Relaxed structures from a DFT study of the etch step (*Si)3SiCl + HF(g) → (*Si)3SiF + HCl(g) (HF replacing Cl) on Si(111), with one Cl on each top Si atom

They can include metastable forms, forms that only their symmetry keeps from distorting, and reference structures, such as a clean host or a free molecule. Many lattices were held, and may come from another functional. Learned potentials proposed many of the starting structures, and made any amorphous part.

A slab (9 Cl, 1 F, 10 H and 54 Si atoms), relaxed in r2SCAN+rVV10 with the first 27 atoms held:
74
Lattice="11.531 0 0 -5.7655 9.9861 0 0 0 25" pbc="T T F"
H 1.921 1.11 6
H 5.765 1.11 6
H 9.609 1.11 6
H 0 4.439 6
H 3.843 4.439 6
H 7.687 4.439 6
H -1.922 7.767 6
H 1.921 7.767 6
H 5.765 7.767 6
Si 1.922 1.11 7.495
Si 5.765 1.11 7.495
Si 9.609 1.11 7.495
Si 0 4.438 7.495
Si 3.844 4.438 7.495
Si 7.687 4.438 7.495
Si -1.922 7.767 7.495
Si 1.922 7.767 7.495
Si 5.766 7.767 7.495
Si 0 0 8.28
Si 3.844 0 8.28
Si 7.687 0 8.28
Si -1.922 3.329 8.28
Si 1.922 3.329 8.28
Si 5.766 3.329 8.28
Si -3.844 6.657 8.28
Si 0 6.657 8.28
Si 3.844 6.657 8.28
Si 0 0 10.624
Si 3.842 0.005 10.63
Si 7.689 0.011 10.632
Si 1.928 3.318 10.63
Si 5.768 3.328 10.64
Si 9.601 3.322 10.632
Si 0.002 6.656 10.6
Si 3.856 6.657 10.63
Si 7.682 6.657 10.63
Si -0.001 2.217 11.412
Si 3.852 2.219 11.448
Si 1.92 5.549 11.368
Si 5.77 5.541 11.448
Si -1.912 5.551 11.375
Si -3.846 8.878 11.413
Si 0.002 8.867 11.375
Si 3.845 8.879 11.411
Si 7.681 2.223 11.463
Si -1.916 5.556 13.709
Si 1.89 5.566 13.7
Si -0.005 8.867 13.709
Si -0.004 2.215 13.766
Si 3.852 2.212 13.823
Si 7.673 2.227 13.842
Si 5.774 5.543 13.824
Si -3.846 8.877 13.767
Si 3.844 8.882 13.765
Si 1.914 1.107 14.547
Si -0.007 4.442 14.502
Si 3.786 4.47 14.496
Si -1.918 7.764 14.509
Si 1.915 7.771 14.502
Si 5.763 7.774 14.547
Si 5.765 1.047 14.574
Si 9.609 1.109 14.553
Si 7.741 4.469 14.573
F 5.851 3.28 16.342
Cl 5.758 0.559 16.576
Cl 1.918 1.108 16.612
Cl 9.623 1.1 16.615
Cl 0.036 4.441 16.561
Cl 3.453 4.662 16.577
Cl 8.161 4.717 16.575
Cl 1.938 7.735 16.561
Cl -1.926 7.769 16.565
Cl 5.765 7.769 16.611
H 5.119 3.702 16.771

A slab (9 Cl, 1 F, 10 H and 54 Si atoms), relaxed in r2SCAN+rVV10 with the first 27 atoms held:
74
Lattice="11.531 0 0 -5.7655 9.9861 0 0 0 25" pbc="T T F"
H 1.921 1.11 6
H 5.765 1.11 6
H 9.609 1.11 6
H 0 4.439 6
H 3.843 4.439 6
H 7.687 4.439 6
H -1.922 7.767 6
H 1.921 7.767 6
H 5.765 7.767 6
Si 1.922 1.11 7.495
Si 5.765 1.11 7.495
Si 9.609 1.11 7.495
Si 0 4.438 7.495
Si 3.844 4.438 7.495
Si 7.687 4.438 7.495
Si -1.922 7.767 7.495
Si 1.922 7.767 7.495
Si 5.766 7.767 7.495
Si 0 0 8.28
Si 3.844 0 8.28
Si 7.687 0 8.28
Si -1.922 3.329 8.28
Si 1.922 3.329 8.28
Si 5.766 3.329 8.28
Si -3.844 6.657 8.28
Si 0 6.657 8.28
Si 3.844 6.657 8.28
Si 0.002 -0.001 10.627
Si -1.919 3.329 10.628
Si 1.923 3.326 10.626
Si 5.769 3.327 10.626
Si -3.84 6.658 10.63
Si 0.001 6.657 10.628
Si 3.847 6.658 10.626
Si -1.92 9.983 10.63
Si 1.923 9.984 10.628
Si 0.002 2.217 11.414
Si 3.847 2.219 11.408
Si 7.691 2.217 11.412
Si -1.918 5.547 11.419
Si 1.927 5.545 11.405
Si 5.768 5.546 11.408
Si -3.843 8.876 11.42
Si 0.003 8.875 11.419
Si 3.847 8.876 11.414
Si 0.002 2.218 13.768
Si 3.845 2.213 13.762
Si 7.691 2.217 13.765
Si -1.919 5.546 13.777
Si 1.919 5.549 13.757
Si 5.772 5.549 13.761
Si -3.843 8.875 13.778
Si 0.003 8.874 13.776
Si 3.846 8.876 13.768
Si 1.925 1.111 14.539
Si 5.769 1.109 14.537
Si 9.613 1.108 14.539
Si 0.006 4.436 14.539
Si 3.845 4.438 14.515
Si 7.689 4.434 14.537
Si -1.919 7.765 14.546
Si 1.927 7.763 14.539
Si 5.765 7.763 14.54
F 3.853 4.438 16.133
Cl 1.953 1.149 16.599
Cl 5.767 1.131 16.596
Cl 9.616 1.106 16.598
Cl 0.061 4.437 16.595
Cl 7.666 4.425 16.596
Cl 1.952 7.72 16.596
Cl 5.748 7.722 16.599
Cl -1.92 7.766 16.605
H 3.165 4.785 18.009
Cl 2.709 5.008 19.186

A slab (9 Cl, 1 F, 10 H and 54 Si atoms), relaxed in r2SCAN+rVV10 with the first 27 atoms held:
74
Lattice="11.531 0 0 -5.7655 9.9861 0 0 0 25" pbc="T T F"
H 1.921 1.11 6
H 5.765 1.11 6
H 9.609 1.11 6
H 0 4.439 6
H 3.843 4.439 6
H 7.687 4.439 6
H -1.922 7.767 6
H 1.921 7.767 6
H 5.765 7.767 6
Si 1.922 1.11 7.495
Si 5.765 1.11 7.495
Si 9.609 1.11 7.495
Si 0 4.438 7.495
Si 3.844 4.438 7.495
Si 7.687 4.438 7.495
Si -1.922 7.767 7.495
Si 1.922 7.767 7.495
Si 5.766 7.767 7.495
Si 0 0 8.28
Si 3.844 0 8.28
Si 7.687 0 8.28
Si -1.922 3.329 8.28
Si 1.922 3.329 8.28
Si 5.766 3.329 8.28
Si -3.844 6.657 8.28
Si 0 6.657 8.28
Si 3.844 6.657 8.28
Si 0 0.001 10.627
Si 3.844 -0.001 10.628
Si 7.688 0 10.628
Si -1.921 3.33 10.628
Si 1.922 3.329 10.628
Si 5.767 3.33 10.627
Si -3.842 6.659 10.628
Si 0.001 6.657 10.628
Si 3.845 6.658 10.628
Si 0.001 2.219 11.413
Si 3.846 2.219 11.411
Si 7.689 2.218 11.414
Si -1.921 5.548 11.416
Si 1.924 5.548 11.414
Si 5.768 5.549 11.413
Si -3.844 8.877 11.414
Si 0.001 8.875 11.414
Si 3.845 8.877 11.413
Si -0.002 2.222 13.768
Si 3.843 2.221 13.765
Si 7.69 2.221 13.768
Si -1.922 5.549 13.771
Si 5.769 5.55 13.767
Si 1.92 5.55 13.769
Si -3.844 8.877 13.768
Si -0.001 8.875 13.769
Si 3.844 8.878 13.768
Si 1.921 1.111 14.532
Si 5.766 1.11 14.531
Si 9.61 1.109 14.541
Si 0.001 4.44 14.541
Si 3.845 4.441 14.531
Si 7.688 4.438 14.542
Si -1.922 7.768 14.542
Si 1.923 7.769 14.54
Si 5.765 7.768 14.54
Cl 1.918 1.112 16.598
Cl 5.769 1.11 16.599
Cl 9.609 1.109 16.6
Cl 0.006 4.44 16.599
Cl 3.852 4.447 16.597
Cl 7.68 4.433 16.601
Cl -1.925 7.775 16.6
Cl 1.922 7.773 16.598
Cl 5.766 7.765 16.599
H 3.878 2.212 18.068
F 3.834 2.236 18.993

A slab (9 Cl, 1 F, 10 H and 54 Si atoms), relaxed in r2SCAN+rVV10 with the first 27 atoms held:
74
Lattice="11.531 0 0 -5.7655 9.9861 0 0 0 25" pbc="T T F"
H 1.921 1.11 6
H 5.765 1.11 6
H 9.609 1.11 6
H 0 4.439 6
H 3.843 4.439 6
H 7.687 4.439 6
H -1.922 7.767 6
H 1.921 7.767 6
H 5.765 7.767 6
Si 1.922 1.11 7.495
Si 5.765 1.11 7.495
Si 9.609 1.11 7.495
Si 0 4.438 7.495
Si 3.844 4.438 7.495
Si 7.687 4.438 7.495
Si -1.922 7.767 7.495
Si 1.922 7.767 7.495
Si 5.766 7.767 7.495
Si 0 0 8.28
Si 3.844 0 8.28
Si 7.687 0 8.28
Si -1.922 3.329 8.28
Si 1.922 3.329 8.28
Si 5.766 3.329 8.28
Si -3.844 6.657 8.28
Si 0 6.657 8.28
Si 3.844 6.657 8.28
Si 0 0 10.627
Si -1.922 3.328 10.628
Si 1.923 3.328 10.628
Si 5.768 3.328 10.627
Si -3.844 6.658 10.627
Si 0 6.657 10.627
Si 3.845 6.657 10.628
Si -1.921 9.984 10.627
Si 1.922 9.985 10.628
Si 0.001 2.218 11.413
Si 3.846 2.217 11.41
Si 7.69 2.216 11.414
Si -1.922 5.547 11.413
Si 1.924 5.547 11.412
Si 5.767 5.547 11.413
Si -3.843 8.876 11.413
Si 0.001 8.875 11.414
Si 3.845 8.876 11.414
Si 0 2.214 13.769
Si 3.847 2.217 13.764
Si 7.689 2.216 13.769
Si -1.923 5.548 13.768
Si 1.926 5.549 13.767
Si 5.769 5.548 13.767
Si -3.843 8.874 13.768
Si 0.001 8.875 13.769
Si 3.846 8.875 13.769
Si 1.926 1.107 14.533
Si 5.768 1.108 14.54
Si 9.61 1.106 14.543
Si 0.003 4.437 14.525
Si 3.847 4.435 14.532
Si 7.688 4.434 14.54
Si -1.92 7.766 14.54
Si 1.924 7.767 14.541
Si 5.767 7.766 14.541
Cl 1.929 1.106 16.597
Cl 5.764 1.114 16.598
Cl 9.616 1.107 16.601
Cl -0.016 4.448 16.597
Cl 3.847 4.43 16.595
Cl 7.683 4.432 16.598
Cl -1.922 7.768 16.598
Cl 1.925 7.759 16.599
Cl 5.77 7.762 16.599
H 1.751 3.403 18.075
F 1.907 3.328 18.985

A slab (8 Cl, 1 F, 9 H and 54 Si atoms), relaxed in r2SCAN+rVV10 with the first 27 atoms held:
72
Lattice="11.531 0 0 -5.7655 9.9861 0 0 0 25" pbc="T T F"
H 1.921 1.11 6
H 5.765 1.11 6
H 9.609 1.11 6
H 0 4.439 6
H 3.843 4.439 6
H 7.687 4.439 6
H -1.922 7.767 6
H 1.921 7.767 6
H 5.765 7.767 6
Si 1.922 1.11 7.495
Si 5.765 1.11 7.495
Si 9.609 1.11 7.495
Si 0 4.438 7.495
Si 3.844 4.438 7.495
Si 7.687 4.438 7.495
Si -1.922 7.767 7.495
Si 1.922 7.767 7.495
Si 5.766 7.767 7.495
Si 0 0 8.28
Si 3.844 0 8.28
Si 7.687 0 8.28
Si -1.922 3.329 8.28
Si 1.922 3.329 8.28
Si 5.766 3.329 8.28
Si -3.844 6.657 8.28
Si 0 6.657 8.28
Si 3.844 6.657 8.28
Si 3.845 -0.001 10.629
Si 7.687 0 10.629
Si -1.921 3.328 10.628
Si 1.922 3.327 10.626
Si 5.768 3.328 10.625
Si -3.842 6.658 10.629
Si 0 6.657 10.628
Si 3.844 6.659 10.625
Si -5.764 9.984 10.626
Si 0.001 2.218 11.411
Si 3.845 2.221 11.409
Si 7.689 2.218 11.413
Si -1.92 5.546 11.417
Si 1.926 5.546 11.409
Si 5.765 5.546 11.409
Si -3.843 8.877 11.417
Si 0.002 8.875 11.418
Si 3.846 8.878 11.411
Si 0.001 2.216 13.764
Si 3.844 2.222 13.762
Si 7.688 2.221 13.767
Si -1.916 5.546 13.774
Si 1.927 5.545 13.762
Si 5.768 5.552 13.762
Si -3.843 8.877 13.773
Si 0.004 8.876 13.776
Si 3.843 8.877 13.766
Si 1.927 1.111 14.536
Si 5.763 1.113 14.534
Si 9.609 1.109 14.535
Si 0.009 4.434 14.534
Si 3.849 4.44 14.535
Si 7.687 4.441 14.533
Si -1.92 7.766 14.541
Si 1.925 7.761 14.535
Si 5.765 7.767 14.536
F 3.853 4.441 16.141
Cl 1.946 1.139 16.596
Cl 5.742 1.142 16.595
Cl 9.605 1.111 16.594
Cl 0.054 4.427 16.593
Cl 7.659 4.44 16.593
Cl 1.953 7.73 16.596
Cl 5.754 7.736 16.596
Cl -1.921 7.759 16.6
